Relaxed structures from a DFT study of ReF6 adsorbed on bare Cu(111)

They can include metastable forms and reference structures, such as a clean host or a free molecule. Learned potentials proposed many of the starting structures, and made any amorphous part.

A slab (64 Cu, 6 F and 1 Re atoms, net moment 2.2 μB), relaxed in r2SCAN+rVV10 with the first 32 atoms held:
71
Lattice="10.07 0 0 -5.035 8.7209 0 0 0 27" pbc="T T F"
Cu 0 1.454 5
Cu 2.518 1.454 5
Cu 5.035 1.454 5
Cu 7.553 1.454 5
Cu -1.259 3.634 5
Cu 1.259 3.634 5
Cu 3.776 3.634 5
Cu 6.294 3.634 5
Cu -2.518 5.814 5
Cu 0 5.814 5
Cu 2.518 5.814 5
Cu 5.035 5.814 5
Cu -3.776 7.994 5
Cu -1.259 7.994 5
Cu 1.259 7.994 5
Cu 3.776 7.994 5
Cu 1.259 0.727 7.056
Cu 3.776 0.727 7.056
Cu 6.294 0.727 7.056
Cu 8.811 0.727 7.056
Cu 0 2.907 7.056
Cu 2.518 2.907 7.056
Cu 5.035 2.907 7.056
Cu 7.553 2.907 7.056
Cu -1.259 5.087 7.056
Cu 1.259 5.087 7.056
Cu 3.776 5.087 7.056
Cu 6.294 5.087 7.056
Cu -2.518 7.267 7.056
Cu 0 7.267 7.056
Cu 2.518 7.267 7.056
Cu 5.035 7.267 7.056
Cu 2.484 0.019 9.085
Cu 5.012 0.011 9.107
Cu 7.509 0.013 9.107
Cu 10.036 0.019 9.085
Cu 1.225 2.201 9.086
Cu 3.739 2.198 9.085
Cu 6.26 2.198 9.092
Cu 8.781 2.198 9.086
Cu -0.033 4.392 9.108
Cu 2.483 4.393 9.107
Cu 5.001 4.38 9.091
Cu 7.521 4.381 9.093
Cu -1.28 6.555 9.107
Cu 3.731 6.555 9.107
Cu 6.26 6.564 9.085
Cu 1.225 6.56 9.152
Cu -0.04 1.476 11.118
Cu 2.472 1.476 11.117
Cu 4.984 1.498 11.108
Cu 7.519 1.498 11.109
Cu -1.314 3.639 11.109
Cu 1.217 3.627 11.099
Cu 3.747 3.639 11.107
Cu 6.252 3.657 11.122
Cu -2.582 5.836 11.107
Cu 5.017 5.836 11.106
Cu -3.819 8.022 11.116
Cu -1.326 8.034 11.098
Cu 3.76 8.034 11.098
Cu -0.071 5.82 11.168
Cu 2.508 5.819 11.168
Cu 1.218 8.054 11.168
F -0.129 5.804 13.215
F 2.569 5.814 13.21
F 1.201 8.08 13.236
Re 1.217 6.545 14.454
F 1.23 4.9 15.298
F -0.091 7.34 15.51
F 2.514 7.352 15.51

A slab (64 Cu, 6 F and 1 Re atoms, net moment 2.2 μB), relaxed in r2SCAN+rVV10 with the first 32 atoms held:
71
Lattice="10.07 0 0 -5.035 8.7209 0 0 0 27" pbc="T T F"
Cu 0 1.454 5
Cu 2.518 1.454 5
Cu 5.035 1.454 5
Cu 7.553 1.454 5
Cu -1.259 3.634 5
Cu 1.259 3.634 5
Cu 3.776 3.634 5
Cu 6.294 3.634 5
Cu -2.518 5.814 5
Cu 0 5.814 5
Cu 2.518 5.814 5
Cu 5.035 5.814 5
Cu -3.776 7.994 5
Cu -1.259 7.994 5
Cu 1.259 7.994 5
Cu 3.776 7.994 5
Cu 1.259 0.727 7.056
Cu 3.776 0.727 7.056
Cu 6.294 0.727 7.056
Cu 8.811 0.727 7.056
Cu 0 2.907 7.056
Cu 2.518 2.907 7.056
Cu 5.035 2.907 7.056
Cu 7.553 2.907 7.056
Cu -1.259 5.087 7.056
Cu 1.259 5.087 7.056
Cu 3.776 5.087 7.056
Cu 6.294 5.087 7.056
Cu -2.518 7.267 7.056
Cu 0 7.267 7.056
Cu 2.518 7.267 7.056
Cu 5.035 7.267 7.056
Cu 2.484 0.023 9.084
Cu 5.014 0.014 9.106
Cu 10.024 0.014 9.106
Cu 1.224 2.2 9.085
Cu 3.743 2.2 9.085
Cu 6.271 2.192 9.107
Cu 8.767 2.193 9.107
Cu -0.031 4.378 9.086
Cu 2.483 4.381 9.086
Cu 4.998 4.378 9.085
Cu 7.519 4.378 9.092
Cu -1.29 6.561 9.092
Cu 1.225 6.572 9.108
Cu 3.741 6.573 9.107
Cu 6.26 6.56 9.091
Cu 7.518 0.02 9.152
Cu -0.017 1.494 11.098
Cu 2.474 1.481 11.116
Cu 4.967 1.493 11.097
Cu -1.292 3.678 11.109
Cu 1.218 3.657 11.119
Cu 3.731 3.657 11.117
Cu 6.243 3.678 11.107
Cu -2.559 5.838 11.122
Cu -0.055 5.82 11.109
Cu 2.475 5.808 11.099
Cu 5.006 5.819 11.107
Cu -3.795 8.016 11.106
Cu -1.323 8.016 11.107
Cu 7.512 1.513 11.168
Cu 1.188 8 11.168
Cu 3.766 8 11.167
F 7.489 1.548 13.233
F 1.126 7.997 13.216
F 3.822 7.984 13.205
Re 7.511 0.01 14.45
F 2.477 7.09 15.301
F 6.205 0.809 15.508
F 8.817 0.813 15.495

A slab (64 Cu, 6 F and 1 Re atoms, net moment 2.2 μB), relaxed in r2SCAN+rVV10 with the first 32 atoms held:
71
Lattice="10.07 0 0 -5.035 8.7209 0 0 0 27" pbc="T T F"
Cu 0 1.454 5
Cu 2.518 1.454 5
Cu 5.035 1.454 5
Cu 7.553 1.454 5
Cu -1.259 3.634 5
Cu 1.259 3.634 5
Cu 3.776 3.634 5
Cu 6.294 3.634 5
Cu -2.518 5.814 5
Cu 0 5.814 5
Cu 2.518 5.814 5
Cu 5.035 5.814 5
Cu -3.776 7.994 5
Cu -1.259 7.994 5
Cu 1.259 7.994 5
Cu 3.776 7.994 5
Cu 1.259 0.727 7.056
Cu 3.776 0.727 7.056
Cu 6.294 0.727 7.056
Cu 8.811 0.727 7.056
Cu 0 2.907 7.056
Cu 2.518 2.907 7.056
Cu 5.035 2.907 7.056
Cu 7.553 2.907 7.056
Cu -1.259 5.087 7.056
Cu 1.259 5.087 7.056
Cu 3.776 5.087 7.056
Cu 6.294 5.087 7.056
Cu -2.518 7.267 7.056
Cu 0 7.267 7.056
Cu 2.518 7.267 7.056
Cu 5.035 7.267 7.056
Cu 2.484 0.019 9.085
Cu 5.012 0.011 9.106
Cu 7.509 0.013 9.107
Cu 10.036 0.019 9.085
Cu 1.225 2.201 9.086
Cu 3.739 2.198 9.085
Cu 6.261 2.198 9.092
Cu 8.781 2.198 9.086
Cu -0.033 4.392 9.108
Cu 2.483 4.393 9.107
Cu 5.001 4.38 9.091
Cu 7.521 4.381 9.093
Cu -1.28 6.555 9.107
Cu 3.731 6.555 9.106
Cu 6.261 6.564 9.085
Cu 1.225 6.56 9.152
Cu -0.04 1.477 11.119
Cu 2.472 1.476 11.117
Cu 4.984 1.498 11.108
Cu 7.519 1.498 11.109
Cu -1.314 3.639 11.109
Cu 1.217 3.627 11.099
Cu 3.747 3.639 11.107
Cu 6.253 3.658 11.122
Cu -2.581 5.836 11.107
Cu 5.017 5.836 11.106
Cu -3.819 8.022 11.116
Cu -1.326 8.034 11.097
Cu 3.76 8.035 11.098
Cu -0.07 5.819 11.168
Cu 2.508 5.82 11.168
Cu 1.218 8.054 11.168
F -0.125 5.796 13.215
F 2.572 5.82 13.21
F 1.192 8.081 13.234
Re 1.216 6.546 14.453
F 1.235 4.902 15.3
F -0.094 7.331 15.513
F 2.511 7.364 15.504

A slab (64 Cu, 6 F and 1 Re atoms, net moment 2 μB), relaxed in rev-vdW-DF2 with the first 32 atoms held:
71
Lattice="10.204 0 0 -5.102 8.8369 0 0 0 27.3591" pbc="T T F"
Cu 0 1.473 5.066
Cu 2.551 1.473 5.066
Cu 5.102 1.473 5.066
Cu 7.653 1.473 5.066
Cu -1.276 3.682 5.066
Cu 1.276 3.682 5.066
Cu 3.826 3.682 5.066
Cu 6.378 3.682 5.066
Cu -2.551 5.891 5.066
Cu 0 5.891 5.066
Cu 2.551 5.891 5.066
Cu 5.102 5.891 5.066
Cu -3.826 8.1 5.066
Cu -1.276 8.1 5.066
Cu 1.276 8.1 5.066
Cu 3.826 8.1 5.066
Cu 1.276 0.737 7.15
Cu 3.826 0.737 7.15
Cu 6.378 0.737 7.15
Cu 8.928 0.737 7.15
Cu 0 2.946 7.15
Cu 2.551 2.946 7.15
Cu 5.102 2.946 7.15
Cu 7.653 2.946 7.15
Cu -1.276 5.155 7.15
Cu 1.276 5.155 7.15
Cu 3.826 5.155 7.15
Cu 6.378 5.155 7.15
Cu -2.551 7.364 7.15
Cu 0 7.364 7.15
Cu 2.552 7.364 7.15
Cu 5.102 7.364 7.15
Cu 2.52 0.018 9.203
Cu 5.081 0.011 9.224
Cu 7.613 0.012 9.225
Cu 10.173 0.018 9.204
Cu 1.245 2.227 9.204
Cu 3.793 2.224 9.203
Cu 6.347 2.226 9.211
Cu 8.901 2.225 9.205
Cu -0.03 4.447 9.225
Cu 2.519 4.447 9.224
Cu 5.071 4.436 9.21
Cu 7.623 4.436 9.211
Cu -1.295 6.64 9.224
Cu 3.786 6.64 9.224
Cu 6.347 6.649 9.203
Cu 1.244 6.646 9.265
Cu 1.238 3.675 11.246
Cu -1.336 8.135 11.246
Cu 3.813 8.135 11.247
Cu -0.035 1.493 11.268
Cu 2.511 1.493 11.266
Cu 5.057 1.513 11.256
Cu 7.624 1.512 11.257
Cu -1.325 3.687 11.257
Cu 3.802 3.686 11.255
Cu 6.34 3.703 11.272
Cu -2.608 5.91 11.256
Cu -0.064 5.896 11.309
Cu 2.543 5.896 11.309
Cu 5.086 5.911 11.255
Cu -3.864 8.125 11.266
Cu 1.239 8.153 11.311
F -0.095 5.876 13.458
F 2.572 5.879 13.453
F 1.231 8.184 13.461
Re 1.239 6.642 14.668
F 1.244 5.072 15.678
F -0.115 7.419 15.693
F 2.596 7.426 15.683

A slab (64 Cu, 6 F and 1 Re atoms, net moment 2.1 μB), relaxed in vdW-DF2 with the first 32 atoms held:
71
Lattice="10.6168 0 0 -5.3084 9.1944 0 0 0 28.4661" pbc="T T F"
Cu 0 1.533 5.271
Cu 2.655 1.533 5.271
Cu 5.308 1.533 5.271
Cu 7.963 1.533 5.271
Cu -1.327 3.831 5.271
Cu 1.327 3.831 5.271
Cu 3.981 3.831 5.271
Cu 6.636 3.831 5.271
Cu -2.655 6.13 5.271
Cu 0 6.13 5.271
Cu 2.655 6.13 5.271
Cu 5.308 6.13 5.271
Cu -3.981 8.428 5.271
Cu -1.327 8.428 5.271
Cu 1.327 8.428 5.271
Cu 3.981 8.428 5.271
Cu 1.327 0.766 7.439
Cu 3.981 0.766 7.439
Cu 6.636 0.766 7.439
Cu 9.289 0.766 7.439
Cu 0 3.065 7.439
Cu 2.655 3.065 7.439
Cu 5.308 3.065 7.439
Cu 7.963 3.065 7.439
Cu -1.327 5.363 7.439
Cu 1.327 5.363 7.439
Cu 3.981 5.363 7.439
Cu 6.636 5.363 7.439
Cu -2.655 7.662 7.439
Cu 0 7.662 7.439
Cu 2.655 7.662 7.439
Cu 5.308 7.662 7.439
Cu 2.634 0.012 9.57
Cu 5.301 0.002 9.598
Cu 7.932 0.003 9.6
Cu 10.599 0.011 9.57
Cu 1.308 2.308 9.57
Cu 3.958 2.307 9.57
Cu 6.616 2.309 9.581
Cu 9.275 2.307 9.572
Cu -0.018 4.622 9.601
Cu 2.633 4.622 9.599
Cu 5.289 4.608 9.579
Cu 7.944 4.609 9.581
Cu -1.332 6.901 9.598
Cu 3.949 6.901 9.599
Cu 6.617 6.912 9.57
Cu 1.307 6.907 9.657
Cu -0.015 1.541 11.731
Cu 2.631 1.541 11.73
Cu 5.277 1.57 11.716
Cu 7.955 1.57 11.716
Cu -1.364 3.818 11.717
Cu 1.308 3.799 11.701
Cu 3.98 3.816 11.715
Cu 6.616 3.842 11.736
Cu -2.703 6.138 11.716
Cu 5.32 6.138 11.715
Cu -4 8.443 11.73
Cu -1.383 8.46 11.699
Cu 3.999 8.46 11.7
Cu -0.064 6.113 11.766
Cu 2.682 6.113 11.763
Cu 1.31 8.491 11.763
F 2.671 6.121 13.944
F 1.301 8.487 13.943
F -0.062 6.122 13.952
Re 1.307 6.912 15.187
F 1.31 5.311 16.214
F -0.077 7.714 16.217
F 2.698 7.716 16.207

The free adsorbate (6 F and 1 Re atoms, net moment 1 μB), relaxed in rev-vdW-DF2:
7
pbc="F F F"
Re 0 0 0
F -0.518 -0.152 1.771
F 0.519 0.153 -1.771
F 0.266 -1.832 -0.019
F 1.727 0.304 0.594
F -1.728 -0.305 -0.593
F -0.266 1.832 0.017

The free adsorbate (6 F and 1 Re atoms, net moment 1 μB), relaxed in vdW-DF2:
7
pbc="F F F"
Re 0 0 0
F -0.526 -0.154 1.799
F 0.527 0.155 -1.799
F 0.27 -1.861 -0.019
F 1.755 0.309 0.603
F -1.755 -0.31 -0.602
F -0.27 1.862 0.018
